Relaxed structures from a DFT study of Co at the Σ17 (410)[001] symmetric tilt grain boundary in fcc Cu

They can include metastable forms and reference structures, such as a clean host or a free molecule. Learned potentials proposed many of the starting structures, and made any amorphous part.

A slab (CoCu161, net moment 2 μB), relaxed in r2SCAN with the first 27 atoms held:
162
Lattice="5.3635 -7.3714 0 5.3635 7.3714 0 0 0 35.94" pbc="T T F"
Cu 3.577 -2.036 16.774
Cu 7.152 -2.036 16.774
Cu 5.364 5.335 16.774
Cu 1.789 -0.191 17.088
Cu 5.364 -0.191 17.088
Cu 8.94 -0.191 17.088
Cu 5.364 -5.777 17.466
Cu 3.577 1.594 17.466
Cu 7.152 1.594 17.466
Cu 3.577 -4.198 18.611
Cu 7.152 -4.198 18.611
Cu 1.789 -2.352 18.621
Cu 5.364 -2.352 18.621
Cu 8.94 -2.352 18.621
Cu 3.577 -0.542 18.62
Cu 7.152 -0.542 18.62
Cu 5.364 3.173 18.611
Cu 5.364 6.829 18.62
Cu 5.364 -5.769 19.77
Cu 3.577 1.602 19.77
Cu 7.152 1.602 19.77
Cu 1.789 -0.186 20.148
Cu 5.364 -0.186 20.148
Cu 8.94 -0.186 20.148
Cu 3.577 -2.028 20.471
Cu 7.152 -2.028 20.471
Cu 5.364 5.343 20.471
Cu 5.374 -6.633 6.473
Cu 3.588 0.716 6.472
Cu 7.16 0.716 6.472
Cu 1.807 2.41 6.855
Cu 5.374 2.408 6.86
Cu 8.941 2.409 6.855
Co 5.373 -3.239 7.226
Cu 3.583 4.132 7.253
Cu 7.165 4.13 7.253
Cu 3.58 -1.515 7.613
Cu 7.167 -1.515 7.613
Cu 5.375 5.858 7.616
Cu 1.795 0.193 8.034
Cu 5.373 0.182 8.03
Cu 8.952 0.192 8.034
Cu 5.374 -5.39 8.535
Cu 3.589 1.977 8.529
Cu 7.159 1.976 8.53
Cu 3.586 -3.642 8.949
Cu 7.162 -3.641 8.949
Cu 5.374 3.731 8.943
Cu 1.797 -1.916 9.366
Cu 5.374 -1.919 9.368
Cu 8.953 -1.915 9.366
Cu 3.586 -0.195 9.805
Cu 7.161 -0.195 9.805
Cu 5.375 7.176 9.807
Cu 1.8 1.534 10.247
Cu 5.373 1.533 10.244
Cu 8.948 1.533 10.246
Cu 5.374 -4.1 10.677
Cu 3.588 3.27 10.679
Cu 7.16 3.27 10.679
Cu 3.584 -2.368 11.111
Cu 7.163 -2.368 11.111
Cu 5.373 5.001 11.111
Cu 1.797 -0.636 11.543
Cu 5.372 -0.635 11.545
Cu 8.948 -0.636 11.543
Cu 5.371 -6.269 11.989
Cu 3.583 1.102 11.99
Cu 7.158 1.101 11.99
Cu 3.583 -4.539 12.42
Cu 7.158 -4.539 12.421
Cu 5.371 2.831 12.423
Cu 5.369 -2.812 12.842
Cu 3.582 4.559 12.842
Cu 7.157 4.559 12.842
Cu 3.58 -1.081 13.274
Cu 7.156 -1.08 13.274
Cu 5.369 6.291 13.273
Cu 1.792 0.663 13.716
Cu 5.367 0.663 13.717
Cu 8.943 0.663 13.716
Cu 5.367 -4.959 14.171
Cu 3.579 2.412 14.172
Cu 7.156 2.412 14.172
Cu 3.579 -3.24 14.591
Cu 7.154 -3.24 14.59
Cu 5.366 4.131 14.591
Cu 1.791 -1.538 15.008
Cu 5.367 -1.538 15.007
Cu 8.942 -1.538 15.008
Cu 5.366 -7.165 15.416
Cu 3.578 0.207 15.417
Cu 7.154 0.207 15.417
Cu 1.79 2.018 15.879
Cu 5.366 2.018 15.879
Cu 8.941 2.018 15.879
Cu 5.365 -3.649 16.42
Cu 3.577 3.723 16.42
Cu 7.153 3.723 16.42
Cu 5.364 -3.642 20.821
Cu 3.576 3.729 20.821
Cu 7.152 3.73 20.821
Cu 1.789 2.025 21.355
Cu 5.365 2.025 21.356
Cu 8.941 2.025 21.355
Cu 5.365 -7.158 21.819
Cu 3.577 0.213 21.819
Cu 7.152 0.213 21.819
Cu 1.789 -1.532 22.236
Cu 5.365 -1.532 22.236
Cu 8.94 -1.532 22.236
Cu 3.577 -3.233 22.648
Cu 7.152 -3.233 22.648
Cu 5.364 4.138 22.648
Cu 5.365 -4.95 23.063
Cu 3.577 2.421 23.063
Cu 7.153 2.421 23.063
Cu 1.791 0.673 23.514
Cu 5.366 0.673 23.514
Cu 8.942 0.673 23.514
Cu 3.579 -1.072 23.967
Cu 7.155 -1.072 23.967
Cu 5.367 6.299 23.967
Cu 5.368 -2.804 24.403
Cu 3.58 4.567 24.403
Cu 7.156 4.567 24.403
Cu 3.582 -4.525 24.816
Cu 7.157 -4.525 24.816
Cu 5.369 2.846 24.815
Cu 5.37 -6.253 25.243
Cu 3.582 1.119 25.243
Cu 7.157 1.119 25.243
Cu 1.794 -0.624 25.691
Cu 5.37 -0.624 25.691
Cu 8.946 -0.624 25.691
Cu 3.582 -2.36 26.14
Cu 7.158 -2.36 26.14
Cu 5.37 5.011 26.14
Cu 5.37 -4.079 26.573
Cu 3.583 3.293 26.573
Cu 7.158 3.293 26.573
Cu 1.794 1.575 26.98
Cu 5.369 1.575 26.98
Cu 8.945 1.575 26.98
Cu 3.582 -0.177 27.397
Cu 7.157 -0.177 27.397
Cu 5.37 7.194 27.397
Cu 1.794 -1.97 27.903
Cu 5.369 -1.97 27.903
Cu 8.945 -1.97 27.903
Cu 3.582 -3.678 28.322
Cu 7.158 -3.678 28.322
Cu 5.37 3.693 28.322
Cu 5.369 -5.403 28.679
Cu 3.581 1.969 28.678
Cu 7.157 1.969 28.678
Cu 1.794 0.255 29.067
Cu 5.37 0.255 29.067
Cu 8.945 0.255 29.067
Cu 3.582 -1.431 29.455
Cu 7.157 -1.431 29.455
Cu 5.369 5.94 29.456

A slab (CoCu161, net moment 1.9 μB), relaxed in r2SCAN with the first 27 atoms held:
162
Lattice="5.3635 -7.3714 0 5.3635 7.3714 0 0 0 35.94" pbc="T T F"
Cu 3.577 -2.036 16.774
Cu 7.152 -2.036 16.774
Cu 5.364 5.335 16.774
Cu 1.789 -0.191 17.088
Cu 5.364 -0.191 17.088
Cu 8.94 -0.191 17.088
Cu 5.364 -5.777 17.466
Cu 3.577 1.594 17.466
Cu 7.152 1.594 17.466
Cu 3.577 -4.198 18.611
Cu 7.152 -4.198 18.611
Cu 1.789 -2.352 18.621
Cu 5.364 -2.352 18.621
Cu 8.94 -2.352 18.621
Cu 3.577 -0.542 18.62
Cu 7.152 -0.542 18.62
Cu 5.364 3.173 18.611
Cu 5.364 6.829 18.62
Cu 5.364 -5.769 19.77
Cu 3.577 1.602 19.77
Cu 7.152 1.602 19.77
Cu 1.789 -0.186 20.148
Cu 5.364 -0.186 20.148
Cu 8.94 -0.186 20.148
Cu 3.577 -2.028 20.471
Cu 7.152 -2.028 20.471
Cu 5.364 5.343 20.471
Cu 5.374 -6.65 6.474
Cu 3.586 0.721 6.474
Cu 7.162 0.721 6.474
Cu 1.798 2.408 6.862
Cu 5.374 2.408 6.862
Cu 8.95 2.409 6.862
Cu 5.373 -3.243 7.257
Cu 3.586 4.128 7.256
Cu 7.161 4.128 7.256
Cu 3.586 -1.517 7.618
Cu 7.162 -1.517 7.618
Cu 5.374 5.854 7.618
Cu 1.798 0.188 8.033
Cu 5.373 0.188 8.033
Cu 8.949 0.188 8.033
Cu 5.374 -5.395 8.531
Cu 3.586 1.976 8.531
Cu 7.161 1.977 8.531
Cu 3.586 -3.641 8.948
Cu 7.162 -3.641 8.948
Cu 5.374 3.73 8.948
Cu 1.799 -1.916 9.367
Cu 5.375 -1.916 9.367
Cu 8.951 -1.916 9.367
Cu 3.586 -0.196 9.806
Cu 7.162 -0.196 9.806
Cu 5.374 7.176 9.806
Cu 1.798 1.533 10.245
Cu 5.374 1.533 10.245
Cu 8.949 1.533 10.245
Cu 5.374 -4.102 10.679
Cu 3.586 3.27 10.679
Cu 7.162 3.27 10.679
Cu 3.586 -2.369 11.111
Cu 7.161 -2.369 11.111
Cu 5.373 5.002 11.11
Cu 1.796 -0.636 11.544
Cu 5.372 -0.636 11.544
Cu 8.948 -0.636 11.544
Cu 5.371 -6.27 11.99
Cu 3.583 1.101 11.99
Cu 7.158 1.101 11.99
Cu 3.583 -4.54 12.421
Cu 7.158 -4.54 12.421
Cu 5.37 2.832 12.421
Cu 5.369 -2.813 12.842
Cu 3.581 4.559 12.842
Cu 7.157 4.559 12.842
Cu 3.58 -1.081 13.274
Cu 7.156 -1.081 13.274
Cu 5.368 6.291 13.274
Cu 1.792 0.662 13.716
Cu 5.367 0.662 13.716
Cu 8.943 0.662 13.716
Cu 5.367 -4.96 14.172
Cu 3.579 2.411 14.172
Cu 7.155 2.411 14.172
Cu 3.578 -3.241 14.591
Cu 7.154 -3.241 14.591
Cu 5.366 4.131 14.59
Cu 1.791 -1.538 15.008
Cu 5.366 -1.538 15.007
Cu 8.942 -1.538 15.007
Cu 5.366 -7.165 15.417
Cu 3.578 0.206 15.417
Cu 7.154 0.206 15.417
Cu 1.79 2.018 15.879
Cu 5.365 2.017 15.878
Cu 8.941 2.018 15.879
Cu 5.365 -3.649 16.42
Cu 3.577 3.723 16.419
Cu 7.153 3.723 16.419
Cu 5.364 -3.642 20.821
Cu 3.576 3.729 20.821
Cu 7.152 3.73 20.821
Cu 1.789 2.025 21.355
Cu 5.365 2.025 21.356
Cu 8.94 2.025 21.355
Cu 5.365 -7.158 21.819
Cu 3.577 0.213 21.819
Cu 7.152 0.213 21.819
Cu 1.789 -1.532 22.235
Cu 5.365 -1.532 22.236
Cu 8.94 -1.532 22.235
Cu 3.577 -3.234 22.648
Cu 7.152 -3.233 22.648
Cu 5.365 4.138 22.647
Cu 5.365 -4.95 23.064
Cu 3.578 2.421 23.062
Cu 7.153 2.421 23.063
Cu 1.792 0.673 23.513
Cu 5.366 0.673 23.515
Cu 8.942 0.674 23.514
Cu 3.58 -1.072 23.967
Cu 7.155 -1.072 23.967
Cu 5.367 6.299 23.965
Cu 5.369 -2.803 24.407
Cu 3.582 4.568 24.402
Cu 7.155 4.567 24.402
Cu 3.581 -4.525 24.815
Cu 7.159 -4.526 24.814
Cu 5.369 2.845 24.815
Cu 5.37 -6.254 25.242
Cu 3.582 1.119 25.243
Cu 7.157 1.119 25.243
Cu 1.792 -0.623 25.69
Cu 5.37 -0.626 25.697
Cu 8.948 -0.622 25.69
Cu 3.578 -2.361 26.142
Cu 7.163 -2.36 26.141
Cu 5.37 5.012 26.138
Cu 5.372 -4.08 26.57
Cu 3.585 3.292 26.573
Cu 7.155 3.291 26.573
Cu 1.794 1.576 26.981
Cu 5.369 1.571 26.984
Cu 8.946 1.576 26.982
Cu 3.577 -0.176 27.4
Cu 7.162 -0.176 27.401
Cu 5.37 7.197 27.399
Cu 1.792 -1.967 27.902
Co 5.371 -1.972 27.907
Cu 8.947 -1.966 27.901
Cu 3.578 -3.679 28.326
Cu 7.163 -3.678 28.327
Cu 5.37 3.694 28.323
Cu 5.37 -5.391 28.68
Cu 3.584 1.968 28.681
Cu 7.155 1.969 28.681
Cu 1.791 0.26 29.069
Cu 5.37 0.251 29.075
Cu 8.951 0.262 29.07
Cu 3.576 -1.437 29.465
Cu 7.166 -1.434 29.466
Cu 5.369 5.941 29.456

A slab (CoCu162, net moment 2.1 μB), relaxed in r2SCAN with the first 27 atoms held:
163
Lattice="5.3635 -7.3714 0 5.3635 7.3714 0 0 0 35.94" pbc="T T F"
Cu 3.577 -2.036 16.774
Cu 7.152 -2.036 16.774
Cu 5.364 5.335 16.774
Cu 1.789 -0.191 17.088
Cu 5.364 -0.191 17.088
Cu 8.94 -0.191 17.088
Cu 5.364 -5.777 17.466
Cu 3.577 1.594 17.466
Cu 7.152 1.594 17.466
Cu 3.577 -4.198 18.611
Cu 7.152 -4.198 18.611
Cu 1.789 -2.352 18.621
Cu 5.364 -2.352 18.621
Cu 8.94 -2.352 18.621
Cu 3.577 -0.542 18.62
Cu 7.152 -0.542 18.62
Cu 5.364 3.173 18.611
Cu 5.364 6.829 18.62
Cu 5.364 -5.769 19.77
Cu 3.577 1.602 19.77
Cu 7.152 1.602 19.77
Cu 1.789 -0.186 20.148
Cu 5.364 -0.186 20.148
Cu 8.94 -0.186 20.148
Cu 3.577 -2.028 20.471
Cu 7.152 -2.028 20.471
Cu 5.364 5.343 20.471
Cu 5.374 -6.651 6.474
Cu 3.586 0.721 6.474
Cu 7.162 0.722 6.473
Cu 1.799 2.409 6.862
Cu 5.374 2.409 6.861
Cu 8.95 2.409 6.862
Cu 5.374 -3.243 7.256
Cu 3.585 4.129 7.256
Cu 7.162 4.129 7.256
Cu 3.587 -1.517 7.618
Cu 7.162 -1.517 7.618
Cu 5.374 5.854 7.618
Cu 1.798 0.188 8.033
Cu 5.374 0.189 8.033
Cu 8.949 0.189 8.033
Cu 5.374 -5.395 8.531
Cu 3.586 1.977 8.53
Cu 7.161 1.977 8.53
Cu 3.586 -3.641 8.947
Cu 7.162 -3.641 8.947
Cu 5.374 3.73 8.947
Cu 1.799 -1.916 9.367
Cu 5.375 -1.916 9.367
Cu 8.951 -1.916 9.367
Cu 3.586 -0.195 9.806
Cu 7.162 -0.195 9.806
Cu 5.374 7.176 9.806
Cu 1.798 1.533 10.245
Cu 5.374 1.534 10.245
Cu 8.949 1.533 10.245
Cu 5.374 -4.102 10.678
Cu 3.587 3.27 10.678
Cu 7.162 3.27 10.678
Cu 3.586 -2.369 11.11
Cu 7.162 -2.369 11.11
Cu 5.374 5.002 11.11
Cu 1.797 -0.636 11.543
Cu 5.372 -0.636 11.544
Cu 8.948 -0.636 11.543
Cu 5.371 -6.27 11.99
Cu 3.583 1.101 11.99
Cu 7.158 1.101 11.99
Cu 3.582 -4.54 12.421
Cu 7.159 -4.54 12.421
Cu 5.371 2.831 12.421
Cu 5.369 -2.812 12.841
Cu 3.582 4.559 12.842
Cu 7.157 4.559 12.842
Cu 3.58 -1.081 13.274
Cu 7.156 -1.081 13.274
Cu 5.368 6.291 13.274
Cu 1.792 0.662 13.716
Cu 5.367 0.662 13.716
Cu 8.943 0.663 13.716
Cu 5.368 -4.96 14.171
Cu 3.579 2.412 14.172
Cu 7.156 2.412 14.172
Cu 3.579 -3.24 14.59
Cu 7.154 -3.24 14.59
Cu 5.366 4.131 14.591
Cu 1.791 -1.538 15.008
Cu 5.366 -1.538 15.007
Cu 8.942 -1.538 15.007
Cu 5.366 -7.165 15.417
Cu 3.578 0.207 15.416
Cu 7.154 0.207 15.416
Cu 1.79 2.018 15.878
Cu 5.365 2.017 15.878
Cu 8.941 2.018 15.878
Cu 5.365 -3.648 16.42
Cu 3.577 3.723 16.419
Cu 7.153 3.723 16.419
Cu 5.364 -3.642 20.823
Cu 3.577 3.73 20.82
Cu 7.152 3.729 20.821
Cu 1.788 2.026 21.355
Cu 5.365 2.024 21.357
Cu 8.942 2.025 21.356
Cu 5.365 -7.157 21.819
Cu 3.576 0.213 21.819
Cu 7.154 0.213 21.819
Cu 1.788 -1.532 22.235
Cu 5.365 -1.533 22.234
Cu 8.941 -1.532 22.234
Cu 3.576 -3.234 22.651
Cu 7.154 -3.234 22.651
Cu 5.364 4.136 22.65
Cu 5.365 -4.95 23.068
Cu 3.577 2.42 23.061
Cu 7.153 2.421 23.06
Cu 1.79 0.675 23.514
Cu 5.366 0.67 23.515
Cu 8.943 0.674 23.515
Cu 3.576 -1.072 23.966
Cu 7.157 -1.073 23.966
Cu 5.367 6.301 23.964
Cu 5.368 -2.805 24.403
Cu 3.584 4.565 24.403
Cu 7.152 4.566 24.403
Cu 3.577 -4.527 24.82
Cu 7.16 -4.527 24.819
Cu 5.369 2.838 24.819
Cu 5.369 -6.252 25.248
Cu 3.581 1.118 25.24
Cu 7.158 1.117 25.24
Cu 1.789 -0.621 25.689
Cu 5.37 -0.624 25.687
Cu 8.95 -0.622 25.689
Cu 3.572 -2.367 26.137
Cu 7.169 -2.367 26.136
Cu 5.37 5.011 26.136
Cu 5.37 -4.089 26.57
Cu 3.589 3.286 26.578
Cu 7.151 3.285 26.577
Cu 1.793 1.575 26.989
Cu 5.37 1.556 26.99
Cu 8.946 1.575 26.988
Cu 3.57 -0.179 27.399
Cu 7.17 -0.178 27.399
Cu 5.37 7.209 27.406
Cu 5.37 -1.924 27.832
Cu 1.783 -1.957 27.895
Cu 8.956 -1.957 27.895
Cu 3.532 -3.691 28.344
Cu 7.206 -3.69 28.344
Cu 5.37 3.697 28.322
Cu 5.37 -5.39 28.739
Cu 3.604 1.95 28.689
Cu 7.134 1.95 28.69
Cu 5.37 0.224 29.095
Cu 1.797 0.261 29.078
Cu 8.942 0.262 29.08
Cu 3.566 -1.458 29.482
Cu 7.173 -1.457 29.483
Cu 5.369 5.951 29.459
Co 5.369 -3.16 29.867

A slab (CoCu161, net moment 1.9 μB), relaxed in r2SCAN with the first 27 atoms held:
162
Lattice="5.3635 -7.3714 0 5.3635 7.3714 0 0 0 35.94" pbc="T T F"
Cu 3.577 -2.036 16.774
Cu 7.152 -2.036 16.774
Cu 5.364 5.335 16.774
Cu 1.789 -0.191 17.088
Cu 5.364 -0.191 17.088
Cu 8.94 -0.191 17.088
Cu 5.364 -5.777 17.466
Cu 3.577 1.594 17.466
Cu 7.152 1.594 17.466
Cu 3.577 -4.198 18.611
Cu 7.152 -4.198 18.611
Cu 1.789 -2.352 18.621
Cu 5.364 -2.352 18.621
Cu 8.94 -2.352 18.621
Cu 3.577 -0.542 18.62
Cu 7.152 -0.542 18.62
Cu 5.364 3.173 18.611
Cu 5.364 6.829 18.62
Cu 5.364 -5.769 19.77
Cu 3.577 1.602 19.77
Cu 7.152 1.602 19.77
Cu 1.789 -0.186 20.148
Cu 5.364 -0.186 20.148
Cu 8.94 -0.186 20.148
Cu 3.577 -2.028 20.471
Cu 7.152 -2.028 20.471
Cu 5.364 5.343 20.471
Cu 5.372 -6.661 6.467
Cu 3.582 0.713 6.467
Cu 7.16 0.72 6.471
Co 1.792 2.417 6.844
Cu 5.364 2.405 6.86
Cu 8.956 2.404 6.86
Cu 5.366 -3.239 7.254
Cu 3.588 4.13 7.254
Cu 7.16 4.122 7.257
Cu 3.579 -1.518 7.621
Cu 7.16 -1.525 7.611
Cu 5.377 5.852 7.622
Cu 1.796 0.187 8.037
Cu 5.373 0.186 8.033
Cu 8.946 0.185 8.034
Cu 5.371 -5.399 8.537
Cu 3.584 1.973 8.536
Cu 7.16 1.973 8.527
Cu 3.583 -3.645 8.949
Cu 5.374 3.726 8.948
Cu 7.159 -3.643 8.954
Cu 1.798 -1.921 9.37
Cu 5.372 -1.916 9.367
Cu 8.949 -1.917 9.366
Cu 3.586 -0.199 9.81
Cu 7.16 -0.198 9.806
Cu 5.371 7.172 9.81
Cu 1.796 1.532 10.245
Cu 5.374 1.53 10.247
Cu 8.945 1.529 10.248
Cu 5.371 -4.102 10.682
Cu 3.587 3.269 10.682
Cu 7.16 3.264 10.679
Cu 3.585 -2.372 11.111
Cu 7.16 -2.369 11.112
Cu 5.373 5 11.111
Cu 1.795 -0.638 11.544
Cu 5.371 -0.638 11.546
Cu 8.946 -0.638 11.546
Cu 5.37 -6.272 11.991
Cu 3.582 1.099 11.991
Cu 7.158 1.098 11.993
Cu 3.581 -4.542 12.422
Cu 7.157 -4.541 12.421
Cu 5.37 2.83 12.422
Cu 5.368 -2.814 12.843
Cu 3.58 4.558 12.843
Cu 7.156 4.557 12.842
Cu 3.579 -1.082 13.275
Cu 7.155 -1.082 13.277
Cu 5.368 6.289 13.274
Cu 1.791 0.662 13.716
Cu 5.366 0.661 13.717
Cu 8.943 0.661 13.717
Cu 5.367 -4.961 14.173
Cu 3.579 2.41 14.172
Cu 7.155 2.411 14.173
Cu 3.578 -3.242 14.591
Cu 7.154 -3.242 14.591
Cu 5.366 4.13 14.591
Cu 1.79 -1.539 15.007
Cu 5.366 -1.539 15.008
Cu 8.942 -1.539 15.008
Cu 5.366 -7.166 15.417
Cu 3.577 0.206 15.418
Cu 7.154 0.206 15.418
Cu 1.79 2.017 15.879
Cu 5.365 2.017 15.879
Cu 8.941 2.017 15.879
Cu 5.365 -3.649 16.42
Cu 3.577 3.722 16.42
Cu 7.152 3.723 16.42
Cu 5.364 -3.642 20.821
Cu 3.577 3.729 20.821
Cu 7.152 3.73 20.821
Cu 1.789 2.025 21.355
Cu 5.365 2.025 21.355
Cu 8.94 2.025 21.355
Cu 5.365 -7.158 21.819
Cu 3.577 0.213 21.819
Cu 7.153 0.213 21.819
Cu 1.789 -1.532 22.236
Cu 5.365 -1.532 22.235
Cu 8.94 -1.532 22.236
Cu 3.576 -3.234 22.648
Cu 7.152 -3.234 22.648
Cu 5.364 4.138 22.648
Cu 5.365 -4.951 23.063
Cu 3.577 2.421 23.063
Cu 7.153 2.421 23.063
Cu 1.791 0.673 23.514
Cu 5.366 0.673 23.514
Cu 8.942 0.673 23.514
Cu 3.579 -1.072 23.967
Cu 7.155 -1.072 23.966
Cu 5.367 6.299 23.967
Cu 5.368 -2.804 24.403
Cu 3.58 4.567 24.403
Cu 7.156 4.567 24.403
Cu 3.582 -4.525 24.815
Cu 7.157 -4.525 24.815
Cu 5.369 2.846 24.815
Cu 5.369 -6.253 25.242
Cu 3.582 1.118 25.242
Cu 7.157 1.119 25.242
Cu 1.794 -0.624 25.691
Cu 5.37 -0.624 25.691
Cu 8.945 -0.624 25.691
Cu 3.582 -2.361 26.14
Cu 7.158 -2.361 26.14
Cu 5.37 5.011 26.14
Cu 5.37 -4.079 26.572
Cu 3.582 3.292 26.572
Cu 7.158 3.292 26.572
Cu 1.794 1.574 26.98
Cu 5.369 1.574 26.98
Cu 8.945 1.574 26.98
Cu 3.582 -0.177 27.396
Cu 7.157 -0.177 27.396
Cu 5.369 7.194 27.396
Cu 1.794 -1.97 27.902
Cu 5.369 -1.97 27.902
Cu 8.945 -1.97 27.902
Cu 3.582 -3.679 28.322
Cu 7.158 -3.679 28.322
Cu 5.37 3.693 28.322
Cu 5.369 -5.403 28.678
Cu 3.581 1.968 28.678
Cu 7.157 1.969 28.678
Cu 1.794 0.255 29.067
Cu 5.37 0.255 29.067
Cu 8.945 0.255 29.067
Cu 3.581 -1.431 29.455
Cu 7.157 -1.431 29.455
Cu 5.369 5.94 29.455

A slab (CoCu161, net moment 2 μB), relaxed in r2SCAN with the first 27 atoms held:
162
Lattice="5.3635 -7.3714 0 5.3635 7.3714 0 0 0 35.94" pbc="T T F"
Cu 3.577 -2.036 16.774
Cu 7.152 -2.036 16.774
Cu 5.364 5.335 16.774
Cu 1.789 -0.191 17.088
Cu 5.364 -0.191 17.088
Cu 8.94 -0.191 17.088
Cu 5.364 -5.777 17.466
Cu 3.577 1.594 17.466
Cu 7.152 1.594 17.466
Cu 3.577 -4.198 18.611
Cu 7.152 -4.198 18.611
Cu 1.789 -2.352 18.621
Cu 5.364 -2.352 18.621
Cu 8.94 -2.352 18.621
Cu 3.577 -0.542 18.62
Cu 7.152 -0.542 18.62
Cu 5.364 3.173 18.611
Cu 5.364 6.829 18.62
Cu 5.364 -5.769 19.77
Cu 3.577 1.602 19.77
Cu 7.152 1.602 19.77
Cu 1.789 -0.186 20.148
Cu 5.364 -0.186 20.148
Cu 8.94 -0.186 20.148
Cu 3.577 -2.028 20.471
Cu 7.152 -2.028 20.471
Cu 5.364 5.343 20.471
Cu 5.374 -6.65 6.474
Cu 3.586 0.721 6.474
Cu 7.162 0.721 6.474
Cu 1.798 2.409 6.862
Cu 5.374 2.409 6.862
Cu 8.95 2.409 6.862
Cu 5.373 -3.243 7.256
Cu 3.586 4.128 7.256
Cu 7.161 4.128 7.256
Cu 3.586 -1.517 7.618
Cu 7.162 -1.517 7.618
Cu 5.374 5.854 7.618
Cu 1.798 0.188 8.033
Cu 5.373 0.188 8.033
Cu 8.949 0.188 8.033
Cu 5.374 -5.395 8.531
Cu 3.586 1.977 8.531
Cu 7.161 1.977 8.531
Cu 3.586 -3.641 8.948
Cu 7.162 -3.641 8.948
Cu 5.374 3.73 8.948
Cu 1.799 -1.916 9.367
Cu 5.375 -1.916 9.367
Cu 8.95 -1.916 9.367
Cu 3.586 -0.196 9.806
Cu 7.162 -0.196 9.806
Cu 5.374 7.176 9.806
Cu 1.798 1.533 10.245
Cu 5.374 1.533 10.245
Cu 8.949 1.533 10.245
Cu 5.374 -4.102 10.678
Cu 3.586 3.27 10.679
Cu 7.162 3.27 10.679
Cu 3.586 -2.369 11.11
Cu 7.161 -2.369 11.11
Cu 5.373 5.002 11.11
Cu 1.796 -0.636 11.544
Cu 5.372 -0.636 11.544
Cu 8.948 -0.636 11.544
Cu 5.371 -6.271 11.99
Cu 3.583 1.101 11.99
Cu 7.158 1.101 11.99
Cu 3.583 -4.54 12.421
Cu 7.158 -4.54 12.421
Cu 5.37 2.832 12.421
Cu 5.369 -2.812 12.842
Cu 3.581 4.559 12.842
Cu 7.157 4.559 12.842
Cu 3.58 -1.081 13.274
Cu 7.156 -1.081 13.274
Cu 5.368 6.29 13.274
Cu 1.792 0.662 13.716
Cu 5.367 0.662 13.716
Cu 8.943 0.663 13.716
Cu 5.367 -4.96 14.172
Cu 3.58 2.411 14.172
Cu 7.155 2.411 14.172
Cu 3.579 -3.241 14.591
Cu 7.154 -3.241 14.59
Cu 5.366 4.131 14.59
Cu 1.791 -1.538 15.008
Cu 5.366 -1.538 15.008
Cu 8.942 -1.538 15.008
Cu 5.366 -7.165 15.417
Cu 3.578 0.206 15.417
Cu 7.154 0.206 15.417
Cu 1.79 2.017 15.878
Cu 5.365 2.018 15.878
Cu 8.941 2.018 15.878
Cu 5.365 -3.649 16.419
Cu 3.577 3.723 16.419
Cu 7.153 3.723 16.42
Cu 5.364 -3.642 20.821
Cu 3.576 3.73 20.821
Cu 7.152 3.73 20.821
Cu 1.789 2.025 21.355
Cu 5.364 2.025 21.355
Cu 8.941 2.025 21.355
Cu 5.365 -7.159 21.82
Cu 3.577 0.213 21.819
Cu 7.152 0.213 21.819
Cu 1.789 -1.532 22.237
Cu 5.365 -1.532 22.236
Cu 8.94 -1.532 22.236
Cu 3.577 -3.234 22.648
Cu 7.152 -3.233 22.647
Cu 5.364 4.138 22.648
Cu 5.366 -4.95 23.063
Cu 3.576 2.422 23.063
Cu 7.153 2.421 23.062
Cu 1.791 0.674 23.515
Cu 5.367 0.674 23.513
Cu 8.942 0.674 23.513
Cu 3.58 -1.074 23.968
Cu 7.155 -1.073 23.968
Cu 5.367 6.298 23.968
Cu 5.369 -2.804 24.403
Cu 3.58 4.568 24.404
Cu 7.156 4.565 24.404
Cu 3.582 -4.525 24.815
Cu 7.158 -4.522 24.817
Cu 5.368 2.847 24.815
Cu 5.369 -6.253 25.239
Cu 3.583 1.118 25.239
Cu 7.157 1.12 25.241
Cu 1.795 -0.628 25.689
Cu 5.37 -0.623 25.691
Cu 8.945 -0.623 25.691
Cu 3.584 -2.363 26.142
Cu 7.157 -2.36 26.148
Cu 5.369 5.009 26.142
Cu 5.376 -4.08 26.576
Cu 3.578 3.292 26.576
Cu 7.158 3.293 26.575
Cu 1.794 1.571 26.971
Cu 5.37 1.576 26.979
Cu 8.945 1.576 26.979
Cu 3.581 -0.178 27.393
Cu 7.157 -0.173 27.395
Cu 5.37 7.193 27.393
Cu 1.794 -1.973 27.904
Cu 5.369 -1.966 27.909
Cu 8.943 -1.966 27.907
Cu 3.59 -3.679 28.325
Cu 5.362 3.693 28.326
Co 7.157 -3.693 28.362
Cu 5.365 -5.412 28.685
Cu 3.585 1.959 28.685
Cu 7.157 1.971 28.68
Cu 1.794 0.262 29.065
Cu 5.37 0.257 29.067
Cu 8.946 0.257 29.066
Cu 3.577 -1.427 29.456
Cu 7.158 -1.412 29.463
Cu 5.373 5.944 29.455
